Relaxed structures from a DFT study of one Ru atom on free-standing monolayer h-BN with a four-atom hole (one N and its three neighbours)

They can include metastable forms and reference structures, such as a clean host or a free molecule. Learned potentials proposed many of the starting structures, and made any amorphous part.

A slab (B33N35Ru), relaxed in r2SCAN+rVV10:
69
Lattice="14.9964 0 0 -7.4982 12.9873 0 0 0 14" pbc="T T F"
N 4.963 0.01 6.797
N 7.495 0.011 6.792
N 10.027 0.01 6.796
B 3.664 0.72 6.809
B 6.228 0.727 6.789
B 8.762 0.727 6.788
B 11.326 0.72 6.805
N 3.741 2.165 6.848
N 6.242 2.17 6.793
N 8.748 2.17 6.789
N 11.249 2.165 6.835
B 4.989 2.885 6.838
B 7.495 2.887 6.807
B 10.001 2.885 6.828
N 7.495 4.335 6.849
B -2.497 11.56 6.837
B -0.003 11.557 6.83
B 2.492 11.56 6.841
N -5.082 12.977 6.792
N 5.075 12.978 6.795
N 4.996 4.334 6.891
N 9.995 4.334 6.878
B 6.245 5.053 6.886
B 8.746 5.053 6.879
B 11.242 5.057 6.937
N -3.756 6.506 6.946
N 6.247 6.503 6.92
N 8.744 6.503 6.915
B 4.999 7.227 6.94
B 7.496 7.219 6.924
B 9.992 7.227 6.931
N -5.01 8.679 6.93
N -2.502 8.666 6.927
N -0.003 8.668 6.934
N 2.497 8.666 6.935
N 5.005 8.679 6.938
N 7.496 8.674 6.937
B -3.746 9.39 6.911
B -1.251 9.393 6.906
B 1.246 9.393 6.909
B 3.741 9.391 6.919
B 6.258 9.398 6.936
B 8.733 9.396 6.931
N -3.734 10.826 6.875
N -1.25 10.834 6.853
N 1.244 10.834 6.855
N 3.729 10.827 6.882
N -6.221 10.851 6.919
N 6.217 10.852 6.925
B -4.962 11.574 6.862
B 4.958 11.575 6.868
Ru 7.498 12.291 6.923
B 2.51 2.88 6.998
B 12.482 2.879 6.971
N -2.506 4.34 6.984
N 2.501 4.34 7.006
B -1.253 5.052 7.022
B 1.248 5.053 7.032
B 3.749 5.058 6.953
N -1.252 6.501 6.992
N 1.247 6.501 6.999
N 3.751 6.506 6.959
B -2.501 7.221 6.958
B -0.003 7.224 6.979
B 2.496 7.222 6.967
B -0.001 2.854 7.108
N -0.002 4.336 7.062
N -1.268 2.252 7.165
N 1.265 2.253 7.212

A slab (B33N35Ru), relaxed in r2SCAN+rVV10:
69
Lattice="14.9964 0 0 -7.4982 12.9873 0 0 0 14" pbc="T T F"
N 1.215 2.226 6.666
B 2.48 2.841 6.85
N 2.481 4.301 6.896
B 3.732 5.017 6.935
N 5.066 12.937 6.929
B 3.642 0.678 7.014
B 6.211 0.686 7.009
B 8.749 0.686 7.002
B 11.317 0.679 6.991
N 3.716 2.123 6.954
N 6.224 2.128 7.001
N 8.736 2.128 7.008
B -0.018 2.824 7.001
B 4.969 2.842 6.972
B 7.48 2.844 7.005
B 9.992 2.842 7.037
N -0.018 4.3 7.005
N 4.979 4.291 6.954
N 7.48 4.292 7.004
B 1.232 5.017 6.953
B 6.229 5.01 6.982
B 8.732 5.009 7.026
N -1.267 6.463 7.039
N 1.232 6.463 6.981
N 3.735 6.465 6.963
N 6.231 6.46 6.988
N 8.729 6.46 7.019
N 11.227 6.464 7.049
B -2.517 7.182 7.041
B -0.018 7.186 7.011
B 2.481 7.183 6.976
B 4.984 7.185 6.983
B 7.48 7.175 7.002
B 9.977 7.184 7.025
N -2.517 8.626 7.025
N -0.018 8.629 7.012
N 2.482 8.627 6.993
N 4.991 8.637 6.999
N 7.481 8.63 7
N 9.971 8.636 7.007
B -3.762 9.349 7.011
B -1.266 9.353 7.019
B 1.231 9.354 7.002
B 3.727 9.35 7
B 6.244 9.355 7.008
B 8.718 9.353 6.994
N -6.236 10.806 6.975
N -3.75 10.785 7.006
N -1.265 10.795 7.017
N 1.23 10.795 7.002
N 3.716 10.786 7.004
N 6.203 10.808 7.025
B -4.979 11.531 7.013
B -2.514 11.52 7.018
B -0.018 11.518 7.009
B 2.479 11.52 6.996
B 4.945 11.533 6.99
Ru 7.485 12.248 7
N -2.554 12.958 7.019
N -0.018 12.959 7.006
N 2.517 12.958 6.99
N 11.244 2.124 7.054
N 9.982 4.291 7.055
N 12.479 4.301 7.114
B -1.268 5.016 7.06
B 11.229 5.016 7.075
N -5.104 12.935 7.07
B 12.481 2.84 7.155
N -1.251 2.223 7.334

A slab (B33N35Ru, net moment 2 μB), relaxed in r2SCAN+rVV10:
69
Lattice="14.9964 0 0 -7.4982 12.9873 0 0 0 14" pbc="T T F"
N 9.998 0.063 6.731
N 12.561 0.361 6.701
B 11.211 0.849 6.717
N 1.092 1.904 6.742
N 13.465 1.927 6.703
N 11.095 2.252 6.726
B -0.147 2.595 6.71
B 12.368 2.852 6.719
N -0.09 4.141 6.698
N 2.422 4.211 6.742
N 12.442 4.296 6.734
B 1.178 4.925 6.705
B -1.278 4.959 6.718
N -1.233 6.42 6.736
N 1.247 6.419 6.692
N 3.741 6.498 6.738
B 0.02 7.161 6.718
B 2.501 7.213 6.703
N 0.059 8.623 6.741
N 2.562 8.696 6.692
N 5.062 8.783 6.743
B 1.306 9.388 6.717
B 3.822 9.503 6.704
N 1.321 10.844 6.734
N 3.866 10.994 6.697
N 6.395 11.088 6.743
B 2.564 11.614 6.715
B 5.177 11.816 6.709
N 7.504 0.007 6.824
B 8.73 0.761 6.778
N 8.659 2.204 6.793
B 2.351 2.714 6.794
B 7.416 2.917 6.83
B 9.877 2.955 6.769
N 4.936 4.321 6.813
N 7.429 4.368 6.833
N 9.919 4.385 6.796
B 3.677 5.015 6.765
B 11.204 5.045 6.782
B 6.184 5.087 6.822
B 8.679 5.105 6.832
N 11.243 6.484 6.828
N 6.223 6.551 6.815
B -2.469 7.156 6.812
B 4.993 7.294 6.766
B -1.181 9.339 6.838
B 6.323 9.593 6.796
B 0.066 11.546 6.809
B 6.244 0.718 6.896
N 3.673 2.095 6.894
N 6.183 2.165 6.867
B 4.919 2.866 6.857
N 8.714 6.549 6.87
B 9.998 7.22 6.901
B 7.474 7.293 6.859
N -2.429 8.596 6.885
N 7.52 8.758 6.897
N -1.161 10.792 6.883
Ru -6.839 12.605 6.92
N -4.958 8.656 7.017
B -3.661 9.305 7.029
B -2.392 11.504 7.027
N -2.478 12.952 7.013
B 3.746 0.673 7.058
B 8.788 9.406 7.062
N -3.584 10.727 7.163
N -6.075 10.825 7.288
B -4.785 11.42 7.308
N -4.915 12.835 7.285

A slab (B33N35Ru), relaxed in r2SCAN+rVV10:
69
Lattice="14.9964 0 0 -7.4982 12.9873 0 0 0 14" pbc="T T F"
N -1.226 2.26 6.671
B 12.506 2.876 6.853
N -2.492 4.336 6.901
B 11.255 5.051 6.941
N -5.077 12.971 6.922
N 4.971 0.006 6.98
N 7.506 0.006 6.993
N 10.041 0.006 7.006
B 3.669 0.713 6.981
B 6.237 0.721 6.989
B 8.775 0.721 6.997
B 11.343 0.713 7.007
N 3.742 2.159 7.039
N 6.25 2.164 6.996
N 8.762 2.164 6.993
N 11.269 2.159 6.951
B 0.008 2.858 7
B 4.995 2.877 7.023
B 7.506 2.88 6.996
B 10.017 2.877 6.969
N 0.008 4.335 7.002
N 5.004 4.327 7.041
N 7.506 4.327 6.998
N 10.007 4.327 6.956
B 6.255 5.045 7.016
B 8.757 5.045 6.982
B -1.242 5.051 6.954
N -3.745 6.5 6.971
N -1.242 6.498 6.98
N 1.257 6.498 7.026
N 3.76 6.5 7.032
N 6.257 6.495 7.009
N 8.755 6.495 6.991
B -2.491 7.218 6.98
B 0.008 7.221 7.002
B 2.507 7.218 7.024
B 5.009 7.22 7.01
B 7.506 7.211 7
B 10.003 7.22 6.991
N -5 8.672 7.01
N -2.492 8.661 6.995
N 0.008 8.664 7
N 2.508 8.661 7.005
N 5.016 8.672 6.989
N 7.506 8.665 6.999
B -3.737 9.385 7.006
B -1.241 9.388 6.996
B 1.257 9.388 7.001
B 3.752 9.385 6.99
B 6.269 9.389 6.981
B 8.743 9.389 7.016
N -6.212 10.842 7.04
N -3.725 10.821 7.008
N -1.24 10.83 6.992
N 1.255 10.83 6.999
N 3.741 10.821 6.984
N 6.227 10.842 6.954
B -4.955 11.567 6.995
B -2.489 11.555 6.99
B 0.008 11.553 6.995
B 2.504 11.555 6.999
B 4.97 11.567 6.996
Ru 7.506 12.283 6.996
B 2.506 2.876 7.144
N 2.507 4.336 7.101
B 1.258 5.051 7.05
B 3.757 5.051 7.06
N 5.092 12.971 7.064
N 1.242 2.259 7.329
